Relaxed structures from a DFT study of S on Si's site next to interstitial C in Si (Fd-3m)

They can include metastable forms and reference structures, such as a clean host or a free molecule. Learned potentials proposed many of the starting structures, and made any amorphous part.

A periodic cell (CSSi215), relaxed in HSE06:
217
Lattice="16.3327 0 0 0 0 16.3327 0 -16.3327 0" pbc="T T T"
Si 9.397 -2.141 0.118
Si 11.349 -15.894 0.466
Si 6.046 -15.569 0.647
Si 11.721 -4.901 0.629
Si 0.67 -15.655 0.68
Si 14.23 -12.989 0.674
Si 3.379 -12.907 0.688
Si 8.842 -12.938 0.689
Si 0.677 -10.231 0.675
Si 6.129 -10.21 0.682
Si 11.568 -10.223 0.676
Si 3.424 -7.465 0.679
Si 8.86 -7.489 0.671
Si 14.341 -7.54 0.668
Si 0.682 -4.767 0.677
Si 6.202 -4.689 0.689
Si 14.287 -2.059 0.675
Si 3.392 -2.037 0.683
Si 10.389 -3.507 1.873
Si 10.147 -14.399 1.975
Si 15.629 -14.301 2.037
Si 7.482 -11.569 2.048
Si 12.907 -11.6 2.041
Si 10.212 -8.854 2.037
Si 15.671 -8.883 2.044
Si 4.767 -8.842 2.04
Si 13.015 -6.209 2.045
Si 2.042 -6.125 2.042
Si 7.505 -6.118 2.031
Si 4.764 -3.377 2.044
Si 15.653 -3.41 2.038
S 8.847 -1.381 1.98
Si 2.031 -0.676 2.047
Si 12.849 -0.707 1.956
Si 4.72 -14.242 2.063
Si 2.027 -11.562 2.051
Si 7.082 -0.298 2.41
Si 14.226 -15.666 3.346
Si 8.885 -4.709 3.302
Si 3.376 -15.639 3.418
Si 11.531 -13.003 3.351
Si 0.656 -12.93 3.401
Si 6.106 -12.895 3.428
Si 3.39 -10.191 3.405
Si 8.847 -10.209 3.402
Si 14.275 -10.226 3.396
Si 0.677 -7.49 3.401
Si 6.131 -7.475 3.394
Si 11.575 -7.493 3.395
Si 3.405 -4.757 3.399
Si 14.299 -4.773 3.401
Si 11.551 -2.063 3.363
Si 0.67 -2.041 3.402
Si 5.974 -2.005 3.527
Si 8.756 -15.465 3.575
Si 12.909 -14.305 4.749
Si 10.202 -11.594 4.744
Si 10.207 -6.092 4.719
Si 7.505 -3.365 4.713
Si 12.925 -3.399 4.744
Si 10.175 -0.664 4.736
Si 15.613 -0.679 4.733
Si 2.017 -14.278 4.772
Si 15.639 -11.569 4.767
Si 4.744 -11.541 4.778
Si 12.926 -8.854 4.762
Si 2.037 -8.836 4.77
Si 7.489 -8.839 4.76
Si 4.771 -6.115 4.759
Si 15.654 -6.127 4.767
Si 2.036 -3.395 4.768
Si 7.439 -14.138 4.918
Si 4.66 -0.645 4.874
Si 0.651 -15.654 6.117
Si 11.55 -15.66 6.116
Si 3.391 -12.923 6.134
Si 14.274 -12.939 6.115
Si 0.675 -10.206 6.125
Si 6.123 -10.188 6.135
Si 11.565 -10.221 6.112
Si 3.405 -7.474 6.125
Si 8.856 -7.467 6.104
Si 14.288 -7.489 6.122
Si 0.68 -4.763 6.127
Si 11.568 -4.759 6.108
Si 6.148 -4.741 6.094
Si 8.843 -2.025 6.116
Si 14.281 -2.043 6.116
Si 6.099 -15.623 6.171
Si 8.851 -12.841 6.218
Si 3.337 -2.038 6.195
Si 4.742 -14.271 7.526
Si 10.206 -14.287 7.494
Si 15.639 -14.29 7.485
Si 2.034 -11.563 7.494
Si 12.923 -11.573 7.483
Si 7.475 -11.51 7.547
Si 4.76 -8.834 7.492
Si 10.207 -8.843 7.481
Si 15.65 -8.845 7.487
Si 2.044 -6.119 7.488
Si 7.49 -6.115 7.472
Si 12.925 -6.122 7.477
Si 4.772 -3.398 7.481
Si 10.205 -3.398 7.47
Si 15.646 -3.398 7.484
Si 1.991 -0.668 7.534
Si 7.481 -0.672 7.49
Si 12.921 -0.68 7.479
Si 14.283 -15.657 8.845
Si 0.676 -12.933 8.849
Si 14.29 -10.211 8.844
Si 0.684 -7.486 8.846
Si 6.132 -7.477 8.845
Si 11.57 -7.478 8.849
Si 3.413 -4.762 8.845
Si 8.852 -4.761 8.838
Si 14.29 -4.766 8.842
Si 11.566 -2.043 8.84
Si 8.847 -15.65 8.853
Si 3.396 -15.649 8.883
Si 6.121 -12.915 8.876
Si 11.57 -12.933 8.852
Si 3.403 -10.204 8.852
Si 8.855 -10.186 8.889
Si 0.646 -2.043 8.879
Si 6.126 -2.038 8.851
Si 2.032 -14.287 10.229
Si 7.49 -14.291 10.22
Si 12.935 -14.289 10.206
Si 4.758 -11.558 10.23
Si 10.208 -11.595 10.233
Si 15.652 -11.569 10.21
Si 12.929 -8.85 10.205
Si 2.043 -8.845 10.213
Si 7.487 -8.834 10.223
Si 4.768 -6.124 10.211
Si 10.212 -6.106 10.22
Si 15.656 -6.125 10.205
Si 2.048 -3.4 10.205
Si 7.489 -3.406 10.201
Si 12.929 -3.403 10.202
Si 4.788 -0.678 10.237
Si 10.211 -0.683 10.208
Si 15.622 -0.679 10.234
Si 0.67 -15.655 11.58
Si 6.173 -15.657 11.613
Si 11.579 -15.652 11.562
Si 8.856 -12.976 11.613
Si 3.406 -12.932 11.588
Si 14.296 -12.935 11.57
Si 0.686 -10.211 11.573
Si 6.133 -10.207 11.587
Si 11.576 -10.223 11.566
Si 3.412 -7.49 11.574
Si 8.859 -7.49 11.565
Si 14.296 -7.49 11.566
Si 0.694 -4.768 11.565
Si 6.133 -4.765 11.568
Si 11.579 -4.737 11.592
Si 8.853 -2.054 11.563
Si 14.269 -2.053 11.59
Si 3.406 -2.04 11.572
Si 4.779 -14.302 12.941
Si 15.65 -14.291 12.94
Si 2.045 -11.57 12.945
Si 7.494 -11.588 12.94
Si 12.933 -11.58 12.93
Si 10.213 -8.865 12.921
Si 15.656 -8.852 12.933
Si 4.772 -8.844 12.946
Si 2.054 -6.126 12.934
Si 7.496 -6.144 12.911
Si 12.935 -6.128 12.925
Si 4.771 -3.401 12.928
Si 15.662 -3.407 12.92
Si 2.04 -0.682 12.932
Si 12.916 -0.673 12.944
Si 10.222 -14.362 12.987
Si 10.225 -3.352 12.966
Si 7.567 -0.69 12.982
Si 8.873 -4.799 14.244
Si 3.403 -15.657 14.293
Si 14.284 -15.652 14.293
Si 6.186 -12.997 14.305
Si 0.68 -12.936 14.299
Si 11.572 -12.946 14.288
Si 3.427 -10.226 14.302
Si 8.852 -10.218 14.292
Si 14.296 -10.224 14.288
Si 0.687 -7.485 14.29
Si 6.136 -7.475 14.301
Si 11.581 -7.512 14.274
Si 3.415 -4.757 14.295
Si 14.278 -4.74 14.274
Si 0.678 -2.043 14.291
Si 6.14 -2.034 14.276
Si 9.08 -15.878 14.449
Si 11.474 -1.869 14.383
C 10.317 -0.718 15.5
Si 12.938 -8.867 15.649
Si 10.233 -6.151 15.63
Si 15.645 -6.117 15.645
Si 7.573 -3.375 15.564
Si 12.902 -3.363 15.626
Si 7.595 -14.387 15.657
Si 12.838 -14.381 15.653
Si 2.041 -14.296 15.66
Si 4.8 -11.607 15.658
Si 10.207 -11.586 15.651
Si 15.623 -11.606 15.659
Si 2.056 -8.851 15.657
Si 7.493 -8.851 15.652
Si 4.808 -6.076 15.666
Si 2.041 -3.403 15.65
Si 4.761 -0.692 15.651
Si 15.643 -0.687 15.651

A periodic cell (CSSi215, charge +1, net moment 1 μB), relaxed in HSE06:
217
Lattice="16.3327 0 0 0 0 16.3327 0 -16.3327 0" pbc="T T T"
Si 0.673 -15.661 0.696
Si 6.141 -15.656 0.694
Si 11.539 -15.658 0.692
Si 3.411 -12.923 0.696
Si 8.871 -12.924 0.681
Si 14.277 -12.926 0.692
Si 0.676 -10.194 0.692
Si 6.142 -10.193 0.692
Si 11.567 -10.205 0.672
Si 3.408 -7.456 0.692
Si 8.849 -7.484 0.682
Si 14.288 -7.484 0.672
Si 0.674 -4.788 0.681
Si 6.127 -4.765 0.678
Si 11.567 -4.766 0.682
Si 3.406 -2.058 0.694
Si 14.275 -2.059 0.692
Si 8.848 -2.044 0.678
Si 4.775 -14.292 2.041
Si 15.641 -14.291 2.04
Si 2.042 -11.558 2.04
Si 7.509 -11.561 2.035
Si 12.917 -11.562 2.045
Si 4.772 -8.826 2.037
Si 10.21 -8.846 2.04
Si 15.645 -8.834 2.045
Si 7.487 -6.123 2.043
Si 12.929 -6.128 2.04
Si 10.206 -3.404 2.043
Si 15.643 -3.427 2.035
Si 2.042 -0.692 2.041
Si 12.908 -0.689 2.037
Si 10.199 -14.291 2.054
Si 2.041 -6.116 2.054
Si 4.769 -3.414 2.051
Si 7.497 -0.686 2.051
Si 3.407 -15.657 3.388
Si 8.848 -15.654 3.415
Si 14.27 -15.657 3.384
Si 0.674 -12.924 3.386
Si 6.148 -12.925 3.382
Si 11.555 -12.925 3.402
Si 3.407 -10.187 3.384
Si 8.855 -10.203 3.41
Si 14.278 -10.195 3.395
Si 0.676 -7.472 3.402
Si 6.128 -7.476 3.412
Si 11.568 -7.485 3.403
Si 3.404 -4.765 3.415
Si 8.846 -4.763 3.405
Si 14.286 -4.772 3.41
Si 0.675 -2.065 3.382
Si 6.132 -2.049 3.402
Si 11.559 -2.045 3.412
Si 2.04 -14.29 4.728
Si 12.909 -14.297 4.744
Si 15.642 -11.559 4.738
Si 4.792 -11.545 4.714
Si 2.047 -8.826 4.744
Si 4.767 -0.684 4.748
Si 15.628 -0.709 4.714
Si 7.49 -14.284 4.76
Si 10.207 -11.566 4.776
Si 7.491 -8.84 4.768
Si 12.925 -8.842 4.77
Si 4.765 -6.122 4.779
Si 10.207 -6.124 4.764
Si 15.649 -6.124 4.776
Si 2.034 -3.407 4.76
Si 7.487 -3.404 4.771
Si 12.923 -3.409 4.768
Si 10.205 -0.683 4.779
Si 0.658 -15.678 6.041
Si 3.429 -12.908 6.041
Si 6.13 -15.657 6.102
Si 11.571 -15.652 6.133
Si 8.844 -12.93 6.134
Si 14.258 -12.915 6.076
Si 0.665 -10.175 6.077
Si 6.128 -10.206 6.12
Si 11.57 -10.204 6.135
Si 3.402 -7.488 6.133
Si 8.849 -7.48 6.13
Si 14.287 -7.487 6.136
Si 0.68 -4.761 6.134
Si 6.124 -4.755 6.138
Si 11.563 -4.766 6.13
Si 3.407 -2.047 6.102
Si 8.838 -2.041 6.138
Si 14.289 -2.045 6.12
Si 4.769 -14.261 7.413
Si 15.609 -14.325 7.363
Si 2.075 -11.526 7.364
Si 2.011 -0.686 7.413
Si 10.208 -14.291 7.491
Si 7.477 -11.568 7.491
Si 12.937 -11.571 7.487
Si 4.765 -8.857 7.489
Si 15.654 -8.855 7.487
Si 10.206 -8.844 7.492
Si 2.041 -6.125 7.491
Si 7.484 -6.122 7.492
Si 12.927 -6.123 7.492
Si 4.754 -3.387 7.491
Si 10.205 -3.402 7.492
Si 15.651 -3.394 7.491
Si 7.47 -0.672 7.491
Si 12.94 -0.682 7.489
Si 0.775 -13.026 8.595
Si 3.261 -15.511 8.717
Si 8.843 -15.652 8.848
Si 14.303 -15.629 8.833
Si 6.111 -12.949 8.838
Si 11.573 -12.93 8.846
Si 3.379 -10.221 8.833
Si 0.68 -7.49 8.846
Si 6.122 -7.489 8.849
Si 3.402 -4.76 8.848
Si 0.7 -2.028 8.838
Si 11.572 -2.039 8.849
Si 14.355 -10.272 8.854
Si 8.842 -10.21 8.851
Si 11.581 -7.498 8.853
Si 14.293 -4.76 8.851
Si 8.828 -4.745 8.853
Si 6.05 -1.967 8.857
C 2.002 -14.251 9.34
Si 15.783 -11.701 10.147
Si 7.482 -14.289 10.207
Si 12.935 -14.292 10.206
Si 4.72 -11.611 10.193
Si 10.211 -11.569 10.206
Si 2.043 -8.852 10.206
Si 7.469 -8.862 10.212
Si 12.964 -8.882 10.197
Si 4.764 -6.123 10.207
Si 10.205 -6.122 10.205
Si 15.652 -6.128 10.207
Si 2.039 -3.399 10.207
Si 7.444 -3.361 10.2
Si 12.945 -3.386 10.212
Si 10.206 -0.681 10.207
Si 15.694 -0.637 10.193
Si 4.633 -0.55 10.187
S 1.772 -14.02 11.043
Si 14.335 -12.956 11.547
Si 0.706 -10.252 11.547
Si 11.57 -15.653 11.564
Si 6.111 -15.647 11.557
Si 8.847 -12.929 11.565
Si 6.095 -10.234 11.577
Si 11.584 -10.216 11.563
Si 3.404 -7.487 11.564
Si 8.844 -7.494 11.568
Si 14.299 -7.501 11.563
Si 0.679 -4.764 11.565
Si 6.125 -4.759 11.564
Si 11.577 -4.761 11.568
Si 3.397 -2.028 11.558
Si 8.841 -2.042 11.564
Si 14.318 -2.011 11.577
Si 0.592 -15.776 11.848
Si 3.527 -12.842 11.849
Si 10.209 -14.292 12.923
Si 7.489 -11.572 12.932
Si 12.96 -11.582 12.908
Si 10.218 -8.85 12.922
Si 15.665 -8.878 12.907
Si 4.761 -8.841 12.936
Si 2.042 -6.126 12.923
Si 7.49 -6.121 12.924
Si 12.933 -6.135 12.922
Si 4.766 -3.393 12.918
Si 10.204 -3.408 12.924
Si 15.655 -3.406 12.932
Si 7.475 -0.684 12.918
Si 12.924 -0.678 12.936
Si 4.844 -14.336 13.038
Si 15.578 -14.29 13.046
Si 2.04 -11.496 13.046
Si 2.086 -0.761 13.037
Si 8.841 -15.651 14.279
Si 0.678 -12.928 14.343
Si 6.167 -12.912 14.347
Si 11.58 -12.931 14.274
Si 8.851 -10.202 14.284
Si 14.295 -10.213 14.283
Si 0.681 -7.497 14.274
Si 6.131 -7.479 14.286
Si 11.569 -7.487 14.288
Si 3.401 -4.758 14.279
Si 8.849 -4.766 14.291
Si 14.285 -4.768 14.284
Si 0.662 -2.084 14.347
Si 6.127 -2.044 14.29
Si 11.562 -2.048 14.286
Si 3.415 -15.665 14.356
Si 14.234 -15.673 14.364
Si 3.423 -10.151 14.363
Si 10.218 -11.567 15.635
Si 7.492 -8.841 15.647
Si 12.932 -8.849 15.644
Si 4.766 -6.115 15.642
Si 15.65 -6.136 15.635
Si 12.924 -3.409 15.647
Si 10.198 -0.683 15.642
Si 2.042 -14.292 15.688
Si 7.514 -14.297 15.678
Si 12.892 -14.284 15.687
Si 4.776 -11.556 15.682
Si 15.639 -11.556 15.675
Si 2.034 -8.809 15.687
Si 10.21 -6.127 15.652
Si 2.047 -3.431 15.678
Si 7.488 -3.405 15.651
Si 4.784 -0.701 15.684
Si 15.639 -0.693 15.682

A periodic cell (CSSi215, charge +1, net moment 0.5 μB), relaxed in HSE06:
217
Lattice="16.3327 0 0 0 0 16.3327 0 -16.3327 0" pbc="T T T"
Si 9.397 -2.14 0.118
Si 11.348 -15.895 0.467
Si 6.046 -15.569 0.648
Si 11.72 -4.902 0.629
Si 0.669 -15.656 0.681
Si 14.23 -12.99 0.674
Si 3.378 -12.907 0.689
Si 8.842 -12.938 0.689
Si 0.677 -10.231 0.675
Si 6.129 -10.21 0.683
Si 11.567 -10.223 0.677
Si 3.425 -7.465 0.679
Si 8.86 -7.489 0.672
Si 14.341 -7.54 0.668
Si 0.682 -4.768 0.678
Si 6.202 -4.688 0.689
Si 14.286 -2.059 0.676
Si 3.392 -2.037 0.684
Si 10.389 -3.506 1.872
Si 10.148 -14.399 1.974
Si 15.63 -14.3 2.036
Si 2.028 -11.561 2.05
Si 7.483 -11.569 2.046
Si 12.908 -11.6 2.04
Si 10.214 -8.854 2.035
Si 15.673 -8.883 2.043
Si 4.768 -8.842 2.039
Si 13.016 -6.208 2.043
Si 2.044 -6.125 2.041
Si 7.506 -6.117 2.029
Si 4.765 -3.377 2.043
Si 15.654 -3.409 2.037
S 8.848 -1.382 1.982
Si 2.033 -0.676 2.046
Si 12.85 -0.706 1.954
Si 4.72 -14.242 2.062
Si 7.083 -0.299 2.409
Si 14.225 -15.667 3.347
Si 8.886 -4.709 3.304
Si 3.375 -15.639 3.419
Si 11.53 -13.004 3.351
Si 0.656 -12.93 3.401
Si 6.105 -12.895 3.428
Si 3.391 -10.191 3.405
Si 8.847 -10.209 3.402
Si 14.275 -10.226 3.397
Si 0.678 -7.49 3.401
Si 6.132 -7.474 3.394
Si 11.575 -7.493 3.396
Si 3.405 -4.757 3.399
Si 14.299 -4.773 3.401
Si 11.552 -2.063 3.364
Si 0.67 -2.042 3.403
Si 5.974 -2.006 3.528
Si 8.757 -15.465 3.575
Si 12.91 -14.304 4.748
Si 10.204 -11.594 4.742
Si 10.208 -6.092 4.718
Si 7.506 -3.366 4.712
Si 12.927 -3.398 4.743
Si 10.176 -0.664 4.735
Si 15.614 -0.678 4.732
Si 2.018 -14.278 4.772
Si 15.64 -11.569 4.767
Si 4.745 -11.541 4.777
Si 12.927 -8.854 4.761
Si 2.038 -8.836 4.769
Si 7.49 -8.839 4.759
Si 4.772 -6.115 4.758
Si 15.655 -6.127 4.766
Si 2.037 -3.396 4.767
Si 7.44 -14.139 4.916
Si 4.66 -0.645 4.873
Si 0.65 -15.655 6.118
Si 11.549 -15.661 6.117
Si 3.391 -12.923 6.135
Si 14.273 -12.939 6.116
Si 0.675 -10.206 6.125
Si 6.123 -10.188 6.136
Si 11.565 -10.222 6.112
Si 3.405 -7.474 6.125
Si 8.856 -7.468 6.104
Si 14.288 -7.49 6.122
Si 0.679 -4.764 6.127
Si 11.568 -4.76 6.109
Si 6.148 -4.742 6.095
Si 8.842 -2.026 6.117
Si 14.281 -2.044 6.117
Si 6.098 -15.623 6.173
Si 8.851 -12.842 6.218
Si 3.336 -2.039 6.195
Si 4.742 -14.271 7.525
Si 10.207 -14.287 7.493
Si 15.64 -14.29 7.484
Si 2.035 -11.562 7.493
Si 12.924 -11.573 7.482
Si 7.476 -11.51 7.546
Si 4.761 -8.833 7.491
Si 10.208 -8.843 7.48
Si 15.651 -8.845 7.486
Si 2.045 -6.119 7.487
Si 7.491 -6.116 7.471
Si 12.926 -6.123 7.476
Si 4.773 -3.398 7.48
Si 10.207 -3.397 7.469
Si 15.647 -3.399 7.482
Si 1.993 -0.668 7.533
Si 7.483 -0.672 7.489
Si 12.923 -0.68 7.478
Si 14.283 -15.657 8.846
Si 0.676 -12.933 8.85
Si 14.29 -10.211 8.844
Si 0.684 -7.486 8.847
Si 6.132 -7.477 8.846
Si 11.571 -7.478 8.85
Si 3.412 -4.762 8.845
Si 8.852 -4.761 8.839
Si 14.289 -4.767 8.843
Si 11.566 -2.043 8.841
Si 8.846 -15.651 8.854
Si 3.396 -15.649 8.884
Si 6.121 -12.915 8.877
Si 11.57 -12.933 8.852
Si 3.403 -10.204 8.853
Si 8.856 -10.187 8.889
Si 0.646 -2.043 8.879
Si 6.126 -2.038 8.851
Si 2.033 -14.286 10.228
Si 7.491 -14.291 10.22
Si 12.935 -14.289 10.205
Si 4.759 -11.558 10.229
Si 10.208 -11.595 10.232
Si 15.653 -11.569 10.209
Si 12.931 -8.85 10.204
Si 2.045 -8.844 10.212
Si 7.488 -8.834 10.222
Si 4.769 -6.123 10.21
Si 10.214 -6.105 10.218
Si 15.657 -6.125 10.204
Si 2.049 -3.399 10.204
Si 7.49 -3.406 10.2
Si 12.931 -3.403 10.201
Si 4.79 -0.677 10.236
Si 10.212 -0.682 10.207
Si 15.624 -0.679 10.233
Si 0.67 -15.655 11.581
Si 6.174 -15.657 11.614
Si 11.579 -15.652 11.563
Si 8.856 -12.976 11.614
Si 3.407 -12.932 11.589
Si 14.296 -12.935 11.57
Si 0.686 -10.211 11.573
Si 6.133 -10.208 11.588
Si 11.576 -10.223 11.567
Si 3.412 -7.49 11.574
Si 8.859 -7.49 11.566
Si 14.296 -7.491 11.566
Si 0.693 -4.769 11.566
Si 6.132 -4.765 11.568
Si 11.579 -4.737 11.594
Si 8.853 -2.054 11.564
Si 14.269 -2.053 11.59
Si 3.406 -2.041 11.573
Si 4.78 -14.301 12.94
Si 15.65 -14.291 12.939
Si 2.046 -11.57 12.944
Si 7.495 -11.588 12.939
Si 12.934 -11.581 12.929
Si 10.215 -8.865 12.92
Si 15.658 -8.852 12.932
Si 4.773 -8.844 12.945
Si 2.056 -6.125 12.933
Si 7.497 -6.143 12.91
Si 12.937 -6.128 12.924
Si 4.772 -3.4 12.927
Si 15.663 -3.407 12.919
Si 2.041 -0.682 12.931
Si 12.918 -0.673 12.943
Si 10.223 -14.362 12.986
Si 10.227 -3.351 12.966
Si 7.569 -0.689 12.981
Si 8.873 -4.799 14.244
Si 3.403 -15.657 14.294
Si 14.283 -15.652 14.293
Si 6.187 -12.998 14.306
Si 0.679 -12.936 14.299
Si 11.572 -12.946 14.289
Si 3.427 -10.226 14.303
Si 8.852 -10.218 14.293
Si 14.296 -10.225 14.289
Si 0.687 -7.486 14.291
Si 6.136 -7.475 14.302
Si 11.581 -7.512 14.274
Si 3.415 -4.758 14.296
Si 14.277 -4.74 14.275
Si 0.678 -2.043 14.291
Si 6.141 -2.033 14.276
Si 9.08 -15.878 14.449
Si 11.474 -1.868 14.383
C 10.317 -0.717 15.499
Si 10.209 -11.586 15.649
Si 12.939 -8.867 15.647
Si 10.234 -6.151 15.628
Si 15.647 -6.117 15.644
Si 2.042 -3.402 15.649
Si 7.574 -3.375 15.564
Si 12.902 -3.362 15.624
Si 4.762 -0.692 15.65
Si 15.644 -0.686 15.65
Si 7.596 -14.388 15.656
Si 12.839 -14.381 15.653
Si 2.042 -14.296 15.659
Si 4.802 -11.607 15.657
Si 15.624 -11.606 15.659
Si 2.057 -8.851 15.657
Si 7.495 -8.851 15.65
Si 4.809 -6.076 15.666

A periodic cell (CSSi215), relaxed in HSE06:
217
Lattice="16.3327 0 0 0 0 16.3327 0 -16.3327 0" pbc="T T T"
Si 0.673 -15.661 0.698
Si 6.143 -15.656 0.698
Si 11.539 -15.658 0.69
Si 3.411 -12.923 0.698
Si 8.87 -12.924 0.681
Si 14.275 -12.926 0.696
Si 0.676 -10.191 0.696
Si 6.141 -10.192 0.691
Si 11.566 -10.205 0.67
Si 3.408 -7.456 0.69
Si 8.848 -7.484 0.681
Si 14.288 -7.483 0.67
Si 0.674 -4.787 0.681
Si 6.127 -4.766 0.676
Si 11.568 -4.765 0.681
Si 3.406 -2.06 0.698
Si 14.275 -2.058 0.691
Si 8.849 -2.044 0.676
Si 4.775 -14.291 2.045
Si 10.199 -14.291 2.049
Si 15.641 -14.291 2.044
Si 2.041 -11.558 2.044
Si 7.508 -11.561 2.035
Si 12.913 -11.561 2.046
Si 4.772 -8.826 2.037
Si 10.21 -8.846 2.04
Si 15.644 -8.83 2.046
Si 2.041 -6.116 2.049
Si 7.486 -6.124 2.043
Si 12.93 -6.126 2.04
Si 10.207 -3.403 2.042
Si 15.644 -3.425 2.035
Si 2.042 -0.692 2.045
Si 12.909 -0.689 2.037
Si 4.77 -3.417 2.052
Si 7.5 -0.687 2.052
Si 3.405 -15.655 3.393
Si 8.855 -15.653 3.412
Si 14.27 -15.658 3.387
Si 0.676 -12.925 3.392
Si 6.147 -12.923 3.385
Si 11.549 -12.926 3.4
Si 3.409 -10.187 3.387
Si 8.854 -10.203 3.411
Si 14.277 -10.194 3.394
Si 0.676 -7.466 3.4
Si 6.128 -7.478 3.413
Si 11.568 -7.485 3.403
Si 3.404 -4.772 3.412
Si 8.846 -4.762 3.405
Si 14.286 -4.771 3.411
Si 0.674 -2.064 3.384
Si 6.133 -2.05 3.401
Si 11.561 -2.045 3.413
Si 2.04 -14.29 4.741
Si 12.903 -14.295 4.738
Si 4.786 -11.551 4.722
Si 15.641 -11.558 4.737
Si 2.045 -8.82 4.738
Si 4.769 -0.686 4.747
Si 15.634 -0.703 4.722
Si 7.497 -14.286 4.753
Si 10.205 -11.566 4.779
Si 7.489 -8.842 4.77
Si 12.925 -8.842 4.771
Si 4.765 -6.124 4.781
Si 10.207 -6.124 4.764
Si 15.65 -6.121 4.779
Si 2.036 -3.414 4.753
Si 7.487 -3.404 4.772
Si 12.925 -3.406 4.77
Si 10.208 -0.682 4.782
Si 0.657 -15.678 6.059
Si 6.137 -15.652 6.09
Si 11.574 -15.651 6.136
Si 3.428 -12.906 6.059
Si 8.84 -12.93 6.137
Si 14.253 -12.92 6.066
Si 0.67 -10.17 6.066
Si 6.125 -10.208 6.122
Si 11.571 -10.205 6.137
Si 3.401 -7.491 6.136
Si 8.849 -7.481 6.131
Si 14.289 -7.488 6.137
Si 0.68 -4.757 6.137
Si 6.123 -4.756 6.14
Si 11.564 -4.766 6.131
Si 3.402 -2.054 6.09
Si 8.839 -2.04 6.14
Si 14.291 -2.042 6.122
Si 4.772 -14.285 7.414
Si 15.61 -14.298 7.369
Si 2.049 -11.527 7.37
Si 2.036 -0.689 7.414
Si 10.208 -14.291 7.493
Si 7.468 -11.572 7.499
Si 12.941 -11.574 7.483
Si 4.759 -8.865 7.497
Si 15.657 -8.858 7.483
Si 10.205 -8.846 7.493
Si 2.041 -6.125 7.493
Si 7.484 -6.124 7.493
Si 12.929 -6.122 7.493
Si 4.752 -3.385 7.486
Si 10.207 -3.4 7.493
Si 15.655 -3.385 7.499
Si 7.468 -0.669 7.486
Si 12.949 -0.676 7.497
Si 0.81 -13.059 8.599
Si 3.235 -15.485 8.704
Si 8.839 -15.651 8.849
Si 14.32 -15.622 8.833
Si 6.096 -12.956 8.838
Si 11.578 -12.93 8.847
Si 3.372 -10.237 8.833
Si 0.681 -7.495 8.847
Si 6.12 -7.492 8.849
Si 3.401 -4.756 8.849
Si 0.706 -2.012 8.838
Si 11.576 -2.036 8.849
Si 14.367 -10.284 8.854
Si 8.84 -10.212 8.851
Si 11.584 -7.501 8.853
Si 14.295 -4.757 8.851
Si 8.827 -4.743 8.854
Si 6.04 -1.957 8.856
C 2.007 -14.259 9.321
Si 15.804 -11.721 10.133
Si 7.474 -14.289 10.208
Si 12.943 -14.292 10.207
Si 4.691 -11.639 10.207
Si 10.211 -11.571 10.206
Si 2.043 -8.86 10.207
Si 7.462 -8.869 10.215
Si 12.972 -8.888 10.192
Si 4.762 -6.123 10.206
Si 10.206 -6.123 10.205
Si 15.654 -6.128 10.206
Si 2.039 -3.391 10.207
Si 7.439 -3.356 10.195
Si 12.952 -3.379 10.215
Si 10.206 -0.679 10.206
Si 15.723 -0.608 10.207
Si 4.614 -0.531 10.166
S 1.808 -14.057 10.993
Si 14.346 -12.955 11.547
Si 0.706 -10.263 11.547
Si 11.573 -15.651 11.563
Si 6.098 -15.647 11.555
Si 8.844 -12.931 11.564
Si 6.08 -10.249 11.569
Si 11.587 -10.218 11.562
Si 3.402 -7.49 11.563
Si 8.842 -7.496 11.565
Si 14.301 -7.504 11.562
Si 0.681 -4.761 11.564
Si 6.123 -4.755 11.563
Si 11.579 -4.758 11.565
Si 3.397 -2.015 11.555
Si 8.838 -2.04 11.563
Si 14.332 -1.997 11.569
Si 0.624 -15.738 11.86
Si 3.489 -12.873 11.86
Si 10.209 -14.291 12.922
Si 7.484 -11.573 12.929
Si 12.965 -11.585 12.905
Si 10.219 -8.851 12.919
Si 15.668 -8.882 12.905
Si 4.759 -8.846 12.934
Si 2.042 -6.126 12.922
Si 7.489 -6.12 12.921
Si 12.934 -6.136 12.919
Si 4.762 -3.386 12.914
Si 10.203 -3.406 12.921
Si 15.656 -3.401 12.929
Si 7.469 -0.679 12.914
Si 12.929 -0.676 12.934
Si 4.841 -14.332 13.046
Si 2.083 -0.758 13.046
Si 15.583 -14.289 13.055
Si 2.039 -11.5 13.055
Si 8.839 -15.651 14.277
Si 6.168 -12.915 14.35
Si 11.581 -12.931 14.273
Si 8.849 -10.204 14.28
Si 14.296 -10.213 14.284
Si 0.681 -7.498 14.273
Si 6.13 -7.481 14.282
Si 11.569 -7.486 14.286
Si 3.401 -4.756 14.277
Si 8.849 -4.766 14.288
Si 14.287 -4.766 14.28
Si 0.665 -2.085 14.35
Si 6.126 -2.043 14.29
Si 11.564 -2.046 14.282
Si 3.419 -15.668 14.363
Si 14.234 -15.668 14.364
Si 0.674 -12.923 14.352
Si 3.418 -10.151 14.364
Si 10.218 -11.567 15.632
Si 7.492 -8.841 15.644
Si 12.932 -8.848 15.642
Si 4.766 -6.116 15.639
Si 15.65 -6.134 15.632
Si 7.488 -3.405 15.649
Si 12.924 -3.409 15.644
Si 10.199 -0.682 15.639
Si 2.043 -14.292 15.69
Si 7.514 -14.296 15.679
Si 12.892 -14.284 15.688
Si 4.775 -11.556 15.681
Si 15.638 -11.555 15.682
Si 2.035 -8.809 15.688
Si 10.209 -6.126 15.651
Si 2.046 -3.431 15.679
Si 4.785 -0.702 15.69
Si 15.639 -0.692 15.681
